Relaxed structures: F-43m CuBr(110) on C2 BaTi2O5(10-1)

3 cells of CuBr(110) on 1 of BaTi2O5(10-1), with [1-10] along [010]; the film is strained by +3.0% and −1.5% in the plane and −1.3% along its normal. The learned potential PET-MAD placed the film on the substrate, for up to three pairs of terminations. DFT then relaxed up to 6 Å on each side of the interface, with the rest of the substrate held and the rest of the film rigid, and the same atoms of each slab alone.

The interface (15 Ba, 36 Br, 36 Cu, 75 O and 30 Ti atoms), relaxed in r2SCAN+rVV10:
192
Lattice="3.9172 0 0 0 17.3775 0 0 0 60.48" pbc="T T F"
O 0.073 0.146 7.306
O 2.093 15.557 8.125
O 1.999 10.411 8.227
Ti 3.818 15.978 8.482
Ti 0.028 1.39 8.553
O 1.991 1.862 8.584
O 1.991 7.493 8.779
Ba 1.997 12.821 8.789
Ti 1.998 9.161 9.391
O 0.033 3.143 9.732
O 3.871 0.004 9.754
Ba 0.021 6.356 9.949
O 0.096 14.669 9.862
O 0.037 9.169 10.021
Ti 1.982 3.021 10.231
O 0.049 11.978 10.245
O 2.007 4.58 11.267
O 1.998 10.141 11.389
Ti 0.074 10.519 11.366
Ba 1.938 16.492 11.397
O 1.97 1.849 11.478
O 2.047 13.602 11.508
Ti 3.847 13.428 11.557
O 1.989 7.333 11.661
O 0.035 11.919 12.784
O 0.065 5.65 12.872
Ti 1.854 5.734 12.859
Ti 2.014 8.616 12.945
O 0.014 0.026 12.963
O 0.042 9.119 12.953
O 0.069 14.714 13.039
Ba 3.914 2.747 13.142
O 1.989 7.284 14.15
Ti 0.032 16.192 14.184
O 1.993 10.225 14.312
O 2.002 4.535 14.43
Ba 1.969 13.223 14.43
O 1.993 16.222 14.548
O 1.989 1.785 14.71
Ti 0.032 10.255 14.677
Ba 0.003 6.37 15.762
O 0.051 11.76 15.799
Ti 2.005 0.435 15.905
O 0.022 9.047 15.914
O 0.038 17.337 15.892
Ti 1.871 3.337 15.952
O 0.059 3.386 15.986
O 0.028 14.571 16.037
O 1.987 1.675 17.276
O 2.018 12.861 17.327
O 1.981 7.199 17.399
Ti 3.829 12.91 17.361
Ti 0.046 15.811 17.407
O 1.997 16.287 17.421
O 2.009 4.486 17.514
Ba 1.961 9.876 17.551
Ti 1.99 5.991 18.636
O 0.03 14.461 18.603
O 0.035 0.025 18.765
Ba 0.01 3.023 18.883
O 0.044 11.712 18.883
O 0.035 6.021 19
Ti 1.99 0.055 19.129
O 0.03 8.962 19.163
Ba 1.961 13.547 20.215
O 2.009 1.56 20.252
O 1.997 7.136 20.345
Ti 0.046 7.613 20.358
Ti 3.829 10.514 20.404
O 2.018 10.563 20.439
O 1.981 16.224 20.367
O 1.987 4.371 20.489
O 0.028 8.853 21.729
O 0.059 2.66 21.78
Ti 1.871 2.709 21.814
Ti 2.005 5.611 21.86
O 0.038 6.087 21.874
O 0.022 14.377 21.852
O 0.051 11.664 21.967
Ba 0.003 17.053 22.004
O 1.989 4.261 23.056
Ti 0.032 13.168 23.089
O 1.993 7.202 23.218
O 2.002 1.512 23.336
Ba 1.969 10.2 23.336
O 1.993 13.199 23.453
Ti 0.032 7.232 23.582
O 1.989 16.139 23.616
Ba 0.003 3.311 24.617
O 0.054 8.717 24.726
O 0.022 6.022 24.808
O 0.039 14.295 24.811
Ti 2.006 14.795 24.817
Ti 1.865 0.306 24.897
O 0.068 0.393 24.911
O 0.021 11.504 24.989
O 1.991 16.081 26.112
Ti 3.827 9.982 26.211
O 1.978 4.192 26.252
O 2.026 9.819 26.266
Ba 1.963 6.898 26.394
Ti 0.059 12.866 26.397
O 1.996 13.281 26.37
O 2.008 1.457 26.513
Ti 1.989 3.042 27.515
O 0.038 11.436 27.533
O 0.035 14.272 27.717
Ba 0.021 17.142 27.806
O 0.045 8.719 27.872
O 0.036 2.938 27.996
O 0.015 5.982 28.041
Ti 1.994 14.302 28.282
O 1.988 15.929 28.923
Ba 1.975 10.537 29.082
O 1.994 4.185 29.16
Ti 0.042 4.584 29.248
Ti 3.871 7.458 29.239
O 2.008 7.583 29.435
O 1.994 13.037 29.507
O 0.052 5.865 30.557
Cu 1.969 6.529 31.17
Br 0.029 2.742 31.42
Br 0.049 9.193 31.438
Cu 1.986 13.577 31.354
Br 0.028 14.997 31.584
Cu 1.988 2.569 32.852
Cu 0.035 4.3 33.309
Br 1.978 12.018 33.302
Br 1.994 5.919 33.471
Cu 0.016 10.607 33.517
Br 1.982 0.224 33.578
Cu 0.023 16.136 33.615
Cu 1.98 1.837 35.306
Cu 1.981 7.576 35.323
Cu 1.973 13.329 35.308
Br 0.023 9.049 35.381
Br 0.022 3.26 35.532
Br 0.016 14.757 35.565
Br 1.977 0.415 37.389
Cu 0.019 4.759 37.389
Br 1.977 6.207 37.389
Cu 0.019 10.552 37.389
Br 1.977 12 37.389
Cu 0.019 16.344 37.389
Cu 1.977 1.863 39.351
Br 0.019 3.311 39.351
Cu 1.977 7.655 39.351
Br 0.019 9.103 39.351
Cu 1.977 13.448 39.351
Br 0.019 14.896 39.351
Br 1.977 0.415 41.313
Cu 0.019 4.759 41.313
Br 1.977 6.207 41.313
Cu 0.019 10.552 41.313
Br 1.977 12 41.313
Cu 0.019 16.344 41.313
Cu 1.977 1.863 43.275
Br 0.019 3.311 43.275
Cu 1.977 7.655 43.275
Br 0.019 9.103 43.275
Cu 1.977 13.448 43.275
Br 0.019 14.896 43.275
Br 1.977 0.415 45.238
Cu 0.019 4.759 45.238
Br 1.977 6.207 45.238
Cu 0.019 10.552 45.238
Br 1.977 12 45.238
Cu 0.019 16.344 45.238
Cu 1.977 1.863 47.2
Br 0.019 3.311 47.2
Cu 1.977 7.655 47.2
Br 0.019 9.103 47.2
Cu 1.977 13.448 47.2
Br 0.019 14.896 47.2
Br 1.982 0.251 49.015
Br 1.982 6.043 49.015
Br 1.982 11.836 49.015
Cu 0.027 4.623 49.407
Cu 0.027 10.416 49.407
Cu 0.027 16.208 49.407
Br 0.033 2.94 51.094
Br 0.033 8.732 51.094
Br 0.033 14.525 51.094
Cu 1.994 1.301 51.189
Cu 1.994 7.094 51.189
Cu 1.994 12.886 51.189
Cu 0.033 5.26 51.933
Cu 0.033 11.052 51.933
Cu 0.033 16.845 51.933
Br 1.991 0.07 53.202
Br 1.991 5.862 53.202
Br 1.991 11.655 53.202

The strained slab of F-43m CuBr(110) alone (36 Br and 36 Cu atoms), relaxed in r2SCAN+rVV10:
72
Lattice="3.9172 0 0 0 17.3775 0 0 0 35.84" pbc="T T F"
Br 3.909 2.979 7.003
Br 3.897 8.745 6.986
Br 0.179 14.539 7.151
Cu 1.935 8.095 8.246
Cu 1.968 2.351 8.27
Cu 2.154 13.741 8.275
Br 1.716 0.07 9.148
Cu 3.839 4.139 9.054
Br 1.902 5.796 9.133
Cu 3.827 9.841 9.057
Cu 3.539 15.841 9.057
Br 1.915 11.522 9.198
Cu 1.986 1.736 10.82
Cu 1.967 7.505 10.779
Cu 2.016 13.294 10.809
Br 3.916 3.132 11.236
Br 0.023 14.72 11.2
Br 0.002 8.889 11.256
Br 1.958 0.393 13.041
Cu 3.916 4.738 13.041
Br 1.958 6.186 13.041
Cu 3.916 10.53 13.041
Br 1.958 11.978 13.041
Cu 3.916 16.323 13.041
Cu 1.958 1.841 15.003
Br 3.916 3.29 15.003
Cu 1.958 7.634 15.003
Br 3.916 9.082 15.003
Cu 1.958 13.426 15.003
Br 3.916 14.875 15.003
Br 1.958 0.393 16.965
Cu 3.916 4.738 16.965
Br 1.958 6.186 16.965
Cu 3.916 10.53 16.965
Br 1.958 11.978 16.965
Cu 3.916 16.323 16.965
Cu 1.958 1.841 18.927
Br 3.916 3.29 18.927
Cu 1.958 7.634 18.927
Br 3.916 9.082 18.927
Cu 1.958 13.426 18.927
Br 3.916 14.875 18.927
Br 1.958 0.393 20.89
Cu 3.916 4.738 20.89
Br 1.958 6.186 20.89
Cu 3.916 10.53 20.89
Br 1.958 11.978 20.89
Cu 3.916 16.323 20.89
Cu 1.958 1.841 22.852
Br 3.916 3.29 22.852
Cu 1.958 7.634 22.852
Br 3.916 9.082 22.852
Cu 1.958 13.426 22.852
Br 3.916 14.875 22.852
Br 1.963 0.23 24.666
Br 1.963 6.022 24.666
Br 1.963 11.815 24.666
Cu 0.007 4.602 25.059
Cu 0.007 10.395 25.059
Cu 0.007 16.187 25.059
Br 0.013 2.919 26.746
Br 0.013 8.711 26.746
Br 0.013 14.504 26.746
Cu 1.975 1.28 26.841
Cu 1.975 7.072 26.841
Cu 1.975 12.865 26.841
Cu 0.014 5.238 27.585
Cu 0.014 11.031 27.585
Cu 0.014 16.823 27.585
Br 1.972 0.049 28.854
Br 1.972 5.841 28.854
Br 1.972 11.634 28.854

The interface (15 Ba, 36 Br, 36 Cu, 75 O and 30 Ti atoms), relaxed in r2SCAN+rVV10:
192
Lattice="3.9172 0 0 0 17.3775 0 0 0 60.48" pbc="T T F"
O 0.03 3.427 7.7
O 0.038 12.363 7.664
Ti 1.995 12.001 7.914
O 0.03 0.455 8.195
Ba 0.008 5.756 8.35
O 1.989 10.566 8.746
Ti 0.034 2.125 8.829
O 1.995 13.441 9.105
O 1.991 2.061 9.437
Ba 1.982 16.753 9.368
O 1.995 7.57 9.606
Ti 0.035 13.365 9.629
O 1.985 4.86 9.722
Ba 0.012 9.345 10.556
O 0.053 14.831 10.626
O 0.027 12.117 10.782
O 0.035 2.97 10.855
Ti 2.007 3.447 10.883
Ti 1.905 6.406 10.996
O 0.028 0.16 11.106
O 0.045 6.39 11.064
O 1.99 4.621 12.315
O 1.984 10.168 12.298
O 2.028 15.816 12.279
Ti 3.81 16.001 12.331
Ti 0.055 1.494 12.364
O 1.996 1.895 12.395
O 2 7.479 12.603
Ba 1.963 12.906 12.6
O 0.03 0.107 13.575
Ti 1.99 9.014 13.608
O 0.035 3.047 13.737
Ba 0.01 6.046 13.855
O 0.044 14.735 13.855
O 0.035 9.044 13.973
Ti 1.99 3.078 14.101
O 0.03 11.985 14.135
O 2.009 4.583 15.224
Ba 1.961 16.57 15.186
O 1.981 1.869 15.339
O 1.997 10.159 15.316
Ti 0.046 10.636 15.33
Ti 3.829 13.537 15.376
O 2.018 13.586 15.411
O 1.987 7.394 15.461
O 0.028 11.876 16.701
O 0.022 0.022 16.823
O 0.059 5.683 16.752
Ti 1.871 5.732 16.786
Ti 2.005 8.634 16.832
O 0.038 9.11 16.846
O 0.051 14.687 16.939
Ba 0.003 2.699 16.976
O 1.989 7.284 18.027
Ti 0.032 16.192 18.061
O 1.993 10.225 18.19
O 2.002 4.535 18.308
Ba 1.969 13.223 18.308
O 1.993 16.222 18.425
O 1.989 1.785 18.588
Ti 0.032 10.255 18.554
Ba 0.003 6.37 19.639
O 0.051 11.76 19.676
Ti 2.005 0.435 19.783
Ti 1.871 3.337 19.829
O 0.022 9.047 19.792
O 0.038 17.337 19.769
O 0.059 3.386 19.864
O 0.028 14.571 19.914
O 1.987 1.675 21.154
O 2.018 12.861 21.204
Ti 3.829 12.91 21.239
O 1.981 7.199 21.276
Ti 0.046 15.811 21.285
O 1.997 16.287 21.299
O 2.009 4.486 21.392
Ba 1.961 9.876 21.429
Ti 1.99 5.991 22.514
O 0.03 14.461 22.48
O 0.035 0.025 22.643
Ba 0.01 3.023 22.76
O 0.044 11.712 22.76
O 0.035 6.021 22.878
Ti 1.99 0.055 23.007
O 0.03 8.962 23.04
O 2.009 1.56 24.129
Ba 1.961 13.547 24.092
O 1.997 7.136 24.222
Ti 0.046 7.613 24.236
O 1.981 16.224 24.245
Ti 3.829 10.514 24.282
O 2.023 10.563 24.314
O 1.985 4.344 24.421
O 0.033 8.875 25.569
O 0.063 2.64 25.692
Ti 1.868 2.75 25.664
Ti 2.012 5.642 25.791
O 0.042 6.091 25.814
O 0.051 11.695 25.823
O 0.022 14.366 25.792
Ba 0 17.049 25.848
O 1.988 4.253 26.963
Ti 0.031 13.156 27.023
O 2 7.141 27.136
Ba 1.979 10.122 27.072
O 1.995 1.541 27.281
O 1.994 13.196 27.439
O 1.968 16.175 27.497
Ti 0.045 7.119 27.606
Ba 0.005 3.3 28.499
O 0.049 8.767 28.505
Ti 1.883 0.28 28.716
O 0.047 11.445 28.682
O 0.034 14.409 28.678
Ti 1.996 14.805 28.709
O 0.036 5.872 28.799
O 0.037 0.407 28.854
Ti 0.011 10.062 29.813
Cu 0.035 12.867 30.035
O 2 16.116 30.002
O 2.032 10.035 30.073
Cu 3.463 6.571 30.482
Cu 3.891 16.789 30.669
Br 1.985 2.004 30.841
Br 1.992 13.132 31.361
Br 1.581 7.169 31.638
Cu 1.658 9.703 31.941
Br 3.725 4.461 33.045
Br 3.9 16.192 32.978
Br 3.69 10.18 33.224
Cu 1.944 14.773 33.191
Cu 1.76 3.178 33.299
Br 1.848 1.546 35.048
Cu 3.797 5.959 34.97
Br 1.853 13.206 35.044
Cu 3.803 0.133 35.079
Br 1.837 7.337 35.138
Cu 3.82 11.744 35.077
Cu 1.847 3.027 37.01
Br 3.806 4.475 37.01
Cu 1.847 8.819 37.01
Br 3.806 10.267 37.01
Cu 1.847 14.612 37.01
Br 3.806 16.06 37.01
Cu 3.806 0.131 38.972
Br 1.847 1.579 38.972
Cu 3.806 5.923 38.972
Br 1.847 7.371 38.972
Cu 3.806 11.716 38.972
Br 1.847 13.164 38.972
Cu 1.847 3.027 40.935
Br 3.806 4.475 40.935
Cu 1.847 8.819 40.935
Br 3.806 10.267 40.935
Cu 1.847 14.612 40.935
Br 3.806 16.06 40.935
Cu 3.806 0.131 42.897
Br 1.847 1.579 42.897
Cu 3.806 5.923 42.897
Br 1.847 7.371 42.897
Cu 3.806 11.716 42.897
Br 1.847 13.164 42.897
Cu 1.847 3.027 44.859
Br 3.806 4.475 44.859
Cu 1.847 8.819 44.859
Br 3.806 10.267 44.859
Cu 1.847 14.612 44.859
Br 3.806 16.06 44.859
Cu 3.806 0.131 46.822
Br 1.847 1.579 46.822
Cu 3.806 5.923 46.822
Br 1.847 7.371 46.822
Cu 3.806 11.716 46.822
Br 1.847 13.164 46.822
Br 3.811 4.311 48.636
Br 3.811 10.104 48.636
Br 3.811 15.896 48.636
Cu 1.856 2.891 49.029
Cu 1.856 8.684 49.029
Cu 1.856 14.476 49.029
Br 1.861 1.208 50.716
Br 1.861 7 50.716
Br 1.861 12.792 50.716
Cu 3.823 5.361 50.81
Cu 3.823 11.154 50.81
Cu 3.823 16.946 50.81
Cu 1.862 3.527 51.555
Cu 1.862 9.32 51.555
Cu 1.862 15.112 51.555
Br 3.82 4.13 52.824
Br 3.82 9.923 52.824
Br 3.82 15.715 52.824

The interface (15 Ba, 36 Br, 36 Cu, 75 O and 30 Ti atoms), relaxed in r2SCAN+rVV10:
192
Lattice="3.9172 0 0 0 17.3775 0 0 0 60.48" pbc="T T F"
O 0.098 6.058 7.132
O 0.053 0.104 7.405
Ti 1.947 6.056 7.571
O 2.076 15.549 8.265
O 1.993 10.419 8.43
Ti 3.826 16.033 8.548
O 1.986 1.82 8.647
Ti 0.029 1.427 8.666
O 1.995 7.51 8.706
O 1.99 4.814 8.777
Ba 1.979 12.902 8.97
Ti 1.995 9.185 9.565
O 3.883 0.011 9.843
O 0.028 3.038 9.868
O 0.077 14.66 10.041
O 0.035 9.151 10.122
Ti 1.986 3.111 10.235
Ba 0.007 6.177 10.253
O 0.035 11.989 10.372
O 1.975 1.896 11.493
O 2.011 4.546 11.517
O 1.995 10.161 11.474
Ti 0.054 10.58 11.535
Ba 1.947 16.588 11.479
Ti 3.84 13.51 11.644
O 2.032 13.584 11.644
O 1.985 7.373 11.752
O 0.028 11.876 12.932
O 0.059 5.683 12.983
Ti 1.871 5.732 13.017
O 0.022 0.022 13.055
Ti 2.005 8.634 13.064
O 0.038 9.11 13.077
Ba 0.003 2.699 13.207
O 0.051 14.687 13.17
O 1.989 7.284 14.259
Ti 0.032 16.192 14.292
O 1.993 10.225 14.421
O 2.002 4.535 14.539
Ba 1.969 13.223 14.539
O 1.993 16.222 14.657
O 1.989 1.785 14.819
Ti 0.032 10.255 14.785
Ba 0.003 6.37 15.871
O 0.051 11.76 15.908
Ti 2.005 0.435 16.014
O 0.022 9.047 16.023
O 0.038 17.337 16.001
Ti 1.871 3.337 16.06
O 0.059 3.386 16.095
O 0.028 14.571 16.145
O 1.987 1.675 17.385
O 2.018 12.861 17.436
O 1.981 7.199 17.508
Ti 3.829 12.91 17.47
Ti 0.046 15.811 17.516
O 1.997 16.287 17.53
O 2.009 4.486 17.623
Ba 1.961 9.876 17.66
Ti 1.99 5.991 18.745
O 0.03 14.461 18.712
O 0.035 0.025 18.874
Ba 0.01 3.023 18.992
O 0.044 11.712 18.992
O 0.035 6.021 19.109
Ti 1.99 0.055 19.238
O 0.03 8.962 19.272
Ba 1.961 13.547 20.323
O 2.009 1.56 20.36
O 1.997 7.136 20.453
Ti 0.046 7.613 20.467
Ti 3.829 10.514 20.513
O 2.018 10.563 20.548
O 1.981 16.224 20.476
O 1.987 4.371 20.598
O 0.028 8.853 21.838
O 0.059 2.66 21.889
Ti 1.871 2.709 21.923
Ti 2.005 5.611 21.969
O 0.038 6.087 21.983
O 0.022 14.377 21.96
O 0.051 11.664 22.076
Ba 0.003 17.053 22.113
O 1.989 4.261 23.165
Ti 0.032 13.168 23.198
O 1.993 7.202 23.327
O 2.002 1.512 23.445
Ba 1.969 10.2 23.445
O 1.993 13.199 23.562
Ti 0.032 7.232 23.691
O 1.989 16.139 23.725
Ba 0.005 3.362 24.7
O 0.038 8.768 24.715
O 0.034 14.343 24.909
Ti 2.003 14.752 24.924
Ti 1.865 0.262 24.954
O 0.067 0.408 25.02
O 0.027 6.072 24.993
O 0.032 11.631 25.006
O 1.986 16.072 26.207
Ti 3.877 9.842 26.32
O 2.002 9.871 26.256
O 1.979 4.116 26.443
Ti 0.037 12.787 26.431
O 1.99 13.292 26.474
O 2.003 1.375 26.668
Ba 1.974 6.87 26.728
Ti 1.985 2.897 27.631
O 0.027 11.406 27.612
O 0.034 8.694 27.72
Ba 0.017 16.994 27.817
O 0.026 14.242 27.859
O 0.028 2.821 28.112
O 0.024 5.685 28.408
Ti 1.983 14.228 28.405
Ba 1.969 10.377 28.987
O 1.978 15.844 29.083
Ti 0.026 4.293 29.322
O 1.986 3.879 29.475
O 1.98 12.95 29.649
Cu 2.03 13.214 31.447
Br 3.815 16.974 31.578
Br 0.021 5.535 31.704
Br 0.032 11.009 31.699
Cu 1.856 0.173 32.776
Cu 1.977 5.839 33.102
Cu 0.277 15.563 33.458
Br 1.969 2.509 33.629
Cu 0.018 4.067 33.626
Cu 0.044 9.71 33.608
Br 2.135 13.991 33.611
Br 1.999 8.21 33.706
Cu 1.946 0.804 35.345
Cu 1.962 6.63 35.477
Cu 1.997 12.42 35.453
Br 0.043 10.981 35.684
Br 3.915 16.756 35.655
Br 0.009 5.194 35.763
Br 1.977 2.181 37.566
Cu 0.019 3.629 37.566
Br 1.977 7.973 37.566
Cu 0.019 9.421 37.566
Br 1.977 13.766 37.566
Cu 0.019 15.214 37.566
Cu 1.977 0.733 39.529
Br 0.019 5.077 39.529
Cu 1.977 6.525 39.529
Br 0.019 10.869 39.529
Cu 1.977 12.318 39.529
Br 0.019 16.662 39.529
Br 1.977 2.181 41.491
Cu 0.019 3.629 41.491
Br 1.977 7.973 41.491
Cu 0.019 9.421 41.491
Br 1.977 13.766 41.491
Cu 0.019 15.214 41.491
Cu 1.977 0.733 43.453
Br 0.019 5.077 43.453
Cu 1.977 6.525 43.453
Br 0.019 10.869 43.453
Cu 1.977 12.318 43.453
Br 0.019 16.662 43.453
Br 1.977 2.181 45.415
Cu 0.019 3.629 45.415
Br 1.977 7.973 45.415
Cu 0.019 9.421 45.415
Br 1.977 13.766 45.415
Cu 0.019 15.214 45.415
Cu 1.977 0.733 47.378
Br 0.019 5.077 47.378
Cu 1.977 6.525 47.378
Br 0.019 10.869 47.378
Cu 1.977 12.318 47.378
Br 0.019 16.662 47.378
Br 1.982 2.345 49.192
Br 1.982 8.137 49.192
Br 1.982 13.93 49.192
Cu 0.027 3.764 49.585
Cu 0.027 9.557 49.585
Cu 0.027 15.349 49.585
Br 0.033 5.448 51.272
Br 0.033 11.24 51.272
Br 0.033 17.033 51.272
Cu 1.994 1.294 51.367
Cu 1.994 7.087 51.367
Cu 1.994 12.879 51.367
Cu 0.033 3.128 52.111
Cu 0.033 8.921 52.111
Cu 0.033 14.713 52.111
Br 1.992 2.525 53.38
Br 1.992 8.318 53.38
Br 1.992 14.11 53.38
